Relaxed point defects in Ga27As26N (P1)

Each is one defect in a periodic cell, named by the atoms that it adds and removes. Nearby atoms may have rearranged, and its site needn't be the most stable one. Unless it was free, the lattice is the bulk crystal's, which may come from another functional.

Ta in place of one Ga atom (As52Ga53N2Ta, charge +1, atomic moments summing to 0.7 μB), relaxed in HSE06:
108
Lattice="-13.7637 0.0011 0.0001 -5.7343 13.1321 0.0014 -1.1463 -5.314 -13.2642" pbc="T T T"
As -13.781 5.416 -12.868
As -6.888 5.422 -12.877
Ga -18.342 4.659 -12.769
Ga -11.469 4.667 -12.779
As -4.576 2.246 -12.391
As -11.463 2.256 -12.39
Ga -16.041 1.429 -12.262
Ga -9.182 1.422 -12.274
As -16.062 -0.952 -11.765
As -9.175 -0.958 -11.77
Ga -13.742 -1.751 -11.744
Ga -6.849 -1.757 -11.741
As -13.775 -4.174 -11.425
As -6.895 -4.178 -11.428
Ga -17.203 8.195 -11.32
Ga -10.314 8.217 -11.313
As -17.193 5.771 -10.921
As -10.322 5.783 -10.929
Ga -14.933 4.888 -10.765
Ga -8.053 4.943 -10.78
As -14.941 2.458 -10.35
As -8.067 2.49 -10.35
Ga -12.624 1.727 -10.313
Ga -5.731 1.733 -10.305
As -12.656 -0.657 -9.837
As -5.739 -0.659 -9.848
Ga -10.261 -1.36 -9.565
Ga -3.313 -1.301 -9.514
As -16.049 9.307 -9.442
As -9.159 9.343 -9.446
Ga -13.775 8.419 -9.337
Ga -6.895 8.439 -9.328
As -13.753 5.998 -8.954
As -6.857 6.012 -8.959
Ga -18.31 5.198 -8.835
Ga -11.433 5.217 -8.844
As -4.526 2.761 -8.456
As -11.374 2.745 -8.449
Ga -16.068 1.662 -8.278
Ta -9.116 1.571 -8.221
N -9.23 -0.409 -7.981
N -2.326 -0.369 -7.983
Ga -7.184 -1.096 -7.885
Ga -14.148 -1.038 -7.882
As -19.58 9.642 -7.514
As -12.694 9.608 -7.513
Ga -17.267 8.796 -7.4
Ga -10.358 8.808 -7.404
As -17.231 6.371 -7.004
As -10.359 6.38 -7.002
Ga -14.955 5.491 -6.899
Ga -8.065 5.576 -6.898
As -14.955 3.05 -6.532
As -8.07 3.12 -6.514
Ga -12.633 2.342 -6.375
Ga -5.728 2.335 -6.384
Ga -10.272 -0.837 -6.189
Ga -3.325 -0.792 -6.249
As -12.663 -0.08 -6.131
As -5.754 -0.083 -6.13
As -16.064 9.906 -5.602
As -9.178 9.943 -5.61
Ga -13.799 9.024 -5.426
Ga -6.92 9.047 -5.432
As -13.799 6.607 -5.051
As -6.905 6.635 -5.034
Ga -11.488 5.856 -4.904
Ga -4.602 5.852 -4.911
As -11.479 3.448 -4.53
As -4.59 3.441 -4.531
Ga -16.046 2.637 -4.39
Ga -9.193 2.63 -4.358
As -9.18 0.205 -4.202
As -2.303 0.212 -4.202
Ga -13.749 -0.567 -3.985
Ga -6.858 -0.578 -3.993
As -12.641 10.149 -3.59
As -5.761 10.157 -3.587
Ga -17.216 9.405 -3.478
Ga -10.324 9.414 -3.492
As -17.209 6.983 -3.089
As -10.327 6.992 -3.092
Ga -14.925 6.147 -2.938
Ga -8.048 6.152 -2.936
As -14.921 3.747 -2.519
As -8.03 3.747 -2.521
Ga -12.619 2.948 -2.428
Ga -5.73 2.938 -2.434
Ga -10.323 -0.274 -2.053
Ga -3.439 -0.273 -2.06
As -12.624 0.526 -2.115
As -5.746 0.518 -2.116
As -16.059 10.464 -1.614
As -9.177 10.466 -1.617
Ga -13.764 9.658 -1.479
Ga -6.884 9.658 -1.478
As -6.883 7.249 -1.094
As -13.769 7.252 -1.1
Ga -11.463 6.48 -0.986
Ga -4.577 6.471 -0.982
As -11.467 4.065 -0.585
As -4.586 4.058 -0.587
Ga -9.175 3.25 -0.404
Ga -2.29 3.252 -0.396
As -9.176 0.826 -0.171
As -2.296 0.826 -0.173
Ga -13.764 0.021 -0.007
Ga -6.884 0.01 -0.008

Ta in place of one Ga atom (As52Ga53N2Ta, atomic moments summing to 1.3 μB), relaxed in HSE06:
108
Lattice="-13.7637 0.0011 0.0001 -5.7343 13.1321 0.0014 -1.1463 -5.314 -13.2642" pbc="T T T"
As -13.779 5.419 -12.868
As -6.892 5.426 -12.88
Ga -18.347 4.656 -12.774
Ga -11.465 4.664 -12.771
As -4.579 2.243 -12.395
As -11.465 2.253 -12.393
Ga -16.047 1.432 -12.269
Ga -9.165 1.453 -12.267
As -16.059 -0.949 -11.762
As -9.175 -0.94 -11.761
Ga -13.736 -1.743 -11.734
Ga -6.852 -1.747 -11.731
As -13.776 -4.17 -11.423
As -6.892 -4.172 -11.422
Ga -17.205 8.19 -11.319
Ga -10.312 8.21 -11.308
As -17.2 5.766 -10.923
As -10.316 5.78 -10.922
Ga -14.938 4.889 -10.766
Ga -8.046 4.912 -10.78
As -14.951 2.457 -10.359
As -8.068 2.484 -10.359
Ga -5.752 1.745 -10.309
Ga -12.626 1.75 -10.302
As -5.74 -0.651 -9.838
As -12.647 -0.645 -9.833
Ga -10.247 -1.366 -9.546
Ga -3.319 -1.295 -9.511
As -16.054 9.306 -9.445
As -9.155 9.344 -9.444
Ga -13.778 8.429 -9.331
Ga -6.894 8.431 -9.324
As -13.764 6.013 -8.959
As -6.864 6.007 -8.959
Ga -18.319 5.189 -8.835
Ga -11.453 5.214 -8.84
As -11.407 2.782 -8.455
As -4.538 2.755 -8.452
Ta -9.184 1.525 -8.255
Ga -16.079 1.671 -8.28
N -9.216 -0.482 -7.963
N -2.326 -0.364 -7.981
Ga -7.188 -1.097 -7.871
Ga -14.144 -1.028 -7.882
As -19.579 9.646 -7.515
As -12.676 9.605 -7.509
Ga -17.266 8.795 -7.397
Ga -10.347 8.793 -7.397
As -17.238 6.368 -7.005
As -10.347 6.37 -7.006
Ga -14.96 5.492 -6.903
Ga -8.062 5.514 -6.897
As -14.964 3.051 -6.527
As -8.076 3.075 -6.53
Ga -12.636 2.359 -6.388
Ga -5.758 2.356 -6.375
Ga -10.249 -0.843 -6.198
Ga -3.327 -0.784 -6.247
As -12.649 -0.071 -6.137
As -5.746 -0.073 -6.127
As -16.063 9.904 -5.597
As -9.171 9.946 -5.609
Ga -13.795 9.022 -5.428
Ga -6.917 9.038 -5.434
As -13.796 6.605 -5.054
As -6.908 6.623 -5.048
Ga -11.483 5.848 -4.912
Ga -4.604 5.845 -4.909
As -11.475 3.442 -4.529
As -4.587 3.437 -4.523
Ga -16.048 2.642 -4.383
Ga -9.166 2.659 -4.391
As -9.178 0.221 -4.204
As -2.295 0.214 -4.2
Ga -13.739 -0.561 -3.996
Ga -6.858 -0.568 -3.996
As -12.638 10.154 -3.592
As -5.756 10.159 -3.593
Ga -17.211 9.403 -3.476
Ga -10.321 9.414 -3.492
As -17.208 6.98 -3.09
As -10.325 6.989 -3.097
Ga -14.923 6.147 -2.942
Ga -8.044 6.146 -2.946
As -14.915 3.747 -2.513
As -8.037 3.745 -2.51
Ga -5.734 2.945 -2.428
Ga -12.611 2.95 -2.43
Ga -10.313 -0.267 -2.061
Ga -3.437 -0.272 -2.06
As -12.62 0.527 -2.116
As -5.745 0.521 -2.113
As -16.055 10.469 -1.614
As -9.177 10.467 -1.615
Ga -13.76 9.659 -1.48
Ga -6.88 9.66 -1.484
As -13.765 7.251 -1.103
As -6.888 7.25 -1.109
Ga -11.458 6.48 -0.987
Ga -4.582 6.473 -0.985
As -11.463 4.065 -0.58
As -4.586 4.06 -0.58
Ga -9.167 3.26 -0.388
Ga -2.29 3.255 -0.392
As -9.178 0.831 -0.168
As -2.296 0.828 -0.171
Ga -13.761 0.023 -0.009
Ga -6.884 0.015 -0.002

Ta in place of one Ga atom (As52Ga53N2Ta, charge -1, atomic moments summing to 0.7 μB), loosely relaxed in HSE06:
108
Lattice="-13.7637 0.0011 0.0001 -5.7343 13.1321 0.0014 -1.1463 -5.314 -13.2642" pbc="T T T"
Ga -1.147 -5.306 -13.258
Ga -8.025 -5.293 -13.248
As -13.77 5.422 -12.863
As -6.904 5.405 -12.86
Ga -18.345 4.665 -12.784
Ga -11.455 4.661 -12.756
As -11.446 2.245 -12.389
As -4.538 2.261 -12.421
Ga -16.007 1.445 -12.27
Ga -9.16 1.401 -12.266
Ga -13.771 -1.756 -11.812
As -16.047 -0.948 -11.821
Ga -6.831 -1.749 -11.692
As -9.189 -0.973 -11.707
As -13.779 -4.178 -11.417
As -6.876 -4.172 -11.408
Ga -17.21 8.168 -11.311
Ga -10.292 8.209 -11.297
As -17.204 5.752 -10.921
As -10.309 5.775 -10.906
Ga -8.063 4.834 -10.757
Ga -14.927 4.915 -10.751
Ga -5.704 1.706 -10.352
Ga -12.586 1.777 -10.264
As -8.054 2.391 -10.345
As -14.92 2.478 -10.345
As -5.551 -0.669 -9.906
As -12.786 -0.636 -9.902
Ga -10.494 -1.408 -9.58
Ga -3.225 -1.307 -9.547
As -16.067 9.284 -9.444
As -9.133 9.337 -9.431
Ga -6.894 8.393 -9.316
Ga -13.737 8.517 -9.273
As -6.872 5.961 -8.953
As -13.757 6.072 -8.953
Ga -11.469 5.196 -8.827
Ga -4.56 5.155 -8.833
As -4.545 2.729 -8.451
As -11.283 2.787 -8.457
Ga -16.073 1.673 -8.282
Ta -9.082 1.229 -8.21
Ga -7.037 -0.601 -7.955
N -9.992 -0.393 -7.978
N -2.299 -0.365 -7.981
Ga -14.15 -1.043 -7.88
As -12.66 9.86 -7.551
As -19.58 9.624 -7.513
Ga -17.272 8.77 -7.394
Ga -10.411 8.847 -7.404
As -17.237 6.347 -7.011
As -10.343 6.399 -7.026
Ga -14.945 5.505 -6.908
Ga -8.084 5.454 -6.893
As -8.079 3.001 -6.514
As -14.94 3.062 -6.541
Ga -12.599 2.37 -6.438
Ga -5.727 2.335 -6.335
Ga -3.239 -0.782 -6.21
Ga -10.504 -0.878 -6.145
As -5.566 -0.066 -6.061
As -12.796 -0.045 -6.067
As -16.073 9.878 -5.589
As -9.148 9.94 -5.617
Ga -13.75 9.09 -5.512
Ga -6.913 9.01 -5.429
As -6.906 6.591 -5.054
As -13.777 6.656 -5.081
Ga -11.473 5.865 -4.932
Ga -4.591 5.856 -4.903
As -11.476 3.452 -4.545
As -4.557 3.461 -4.517
Ga -16.021 2.644 -4.391
Ga -9.179 2.626 -4.378
As -9.193 0.186 -4.251
As -2.289 0.221 -4.14
Ga -6.841 -0.575 -4.033
Ga -13.778 -0.56 -3.911
As -5.757 10.143 -3.581
As -12.628 10.155 -3.605
Ga -17.209 9.386 -3.472
Ga -10.309 9.424 -3.503
As -17.207 6.976 -3.068
As -10.323 6.997 -3.094
Ga -8.044 6.138 -2.95
Ga -14.904 6.173 -2.967
As -8.029 3.734 -2.521
As -14.899 3.766 -2.528
Ga -12.598 2.945 -2.441
Ga -5.725 2.942 -2.439
Ga -10.28 -0.274 -2.076
As -12.589 0.522 -2.083
As -5.777 0.52 -2.111
Ga -3.472 -0.269 -2.04
As -16.048 10.466 -1.62
As -9.18 10.463 -1.607
Ga -6.884 9.649 -1.474
Ga -13.746 9.673 -1.488
As -6.891 7.236 -1.105
As -13.749 7.265 -1.118
Ga -11.446 6.477 -0.983
Ga -4.58 6.462 -0.971
As -4.605 4.049 -0.575
As -11.422 4.053 -0.605
Ga -9.127 3.245 -0.377
Ga -2.304 3.26 -0.419
As -9.176 0.814 -0.16
As -2.298 0.831 -0.171

Ta in place of one Ga atom (As52Ga53N2Ta, charge -2, atomic moments summing to 1.2 μB), loosely relaxed in HSE06:
108
Lattice="-13.7637 0.0011 0.0001 -5.7343 13.1321 0.0014 -1.1463 -5.314 -13.2642" pbc="T T T"
Ga -8.026 -5.287 -13.243
As -13.764 5.425 -12.86
As -6.898 5.421 -12.866
Ga -18.346 4.661 -12.791
Ga -11.447 4.659 -12.746
As -11.435 2.243 -12.384
As -4.549 2.259 -12.416
Ga -16.019 1.448 -12.278
Ga -9.128 1.43 -12.203
Ga -13.78 -1.749 -11.825
As -16.058 -0.946 -11.829
Ga -6.834 -1.744 -11.685
As -9.187 -0.97 -11.721
As -13.777 -4.169 -11.424
As -6.871 -4.172 -11.403
Ga -17.211 8.161 -11.31
Ga -10.29 8.202 -11.291
As -17.204 5.746 -10.926
As -10.284 5.769 -10.901
Ga -8.027 4.819 -10.755
Ga -14.924 4.912 -10.749
As -14.93 2.475 -10.355
Ga -5.733 1.731 -10.343
Ga -12.596 1.771 -10.27
As -8.063 2.419 -10.27
As -5.562 -0.653 -9.899
As -12.797 -0.642 -9.917
Ga -10.501 -1.42 -9.611
Ga -3.237 -1.298 -9.548
As -16.069 9.271 -9.455
As -9.134 9.342 -9.429
Ga -6.886 8.41 -9.318
Ga -13.739 8.511 -9.27
As -6.861 5.989 -8.955
As -13.742 6.063 -8.952
Ga -18.323 5.163 -8.833
Ga -11.45 5.175 -8.825
As -4.541 2.736 -8.451
As -11.307 2.763 -8.456
Ga -16.078 1.68 -8.285
Ta -9.181 1.113 -8.198
Ga -7.076 -0.602 -7.952
N -10.063 -0.532 -7.961
N -2.303 -0.359 -7.982
Ga -14.15 -1.035 -7.881
As -19.572 9.634 -7.512
As -12.655 9.85 -7.547
Ga -17.26 8.78 -7.39
Ga -10.41 8.83 -7.402
As -17.232 6.353 -7.011
As -10.317 6.386 -7.028
Ga -8.046 5.437 -6.886
Ga -14.942 5.506 -6.908
As -8.084 3.002 -6.607
As -14.949 3.064 -6.535
Ga -12.61 2.366 -6.437
Ga -5.751 2.359 -6.346
Ga -3.251 -0.773 -6.212
Ga -10.505 -0.873 -6.117
As -12.805 -0.046 -6.054
As -5.578 -0.05 -6.07
As -16.074 9.876 -5.57
As -9.147 9.944 -5.622
Ga -13.752 9.087 -5.509
Ga -6.905 9.021 -5.428
As -13.767 6.651 -5.079
As -6.897 6.607 -5.045
Ga -11.461 5.856 -4.94
Ga -4.586 5.86 -4.9
As -11.46 3.444 -4.559
Ga -9.144 2.633 -4.46
As -4.562 3.463 -4.518
Ga -16.031 2.648 -4.387
As -9.188 0.193 -4.24
As -2.297 0.223 -4.134
Ga -6.841 -0.569 -4.036
Ga -13.785 -0.554 -3.905
As -5.752 10.147 -3.576
As -12.624 10.157 -3.605
Ga -17.203 9.382 -3.462
Ga -10.304 9.425 -3.505
As -17.202 6.974 -3.059
As -10.317 6.997 -3.099
Ga -14.898 6.171 -2.966
Ga -8.034 6.141 -2.942
As -8.038 3.73 -2.554
Ga -12.584 2.952 -2.454
As -14.892 3.763 -2.529
Ga -5.734 2.949 -2.441
Ga -10.262 -0.254 -2.07
As -12.581 0.532 -2.089
As -5.779 0.525 -2.109
Ga -3.476 -0.268 -2.034
As -16.041 10.478 -1.618
As -9.177 10.462 -1.604
Ga -6.878 9.647 -1.471
Ga -13.741 9.675 -1.487
As -6.897 7.238 -1.085
As -13.74 7.266 -1.118
Ga -11.432 6.481 -0.981
Ga -4.587 6.462 -0.967
As -4.612 4.047 -0.574
As -11.415 4.055 -0.612
Ga -9.109 3.262 -0.396
Ga -2.31 3.261 -0.425
As -2.297 0.832 -0.169
As -9.174 0.83 -0.149
Ga -13.757 0.018 -0.002
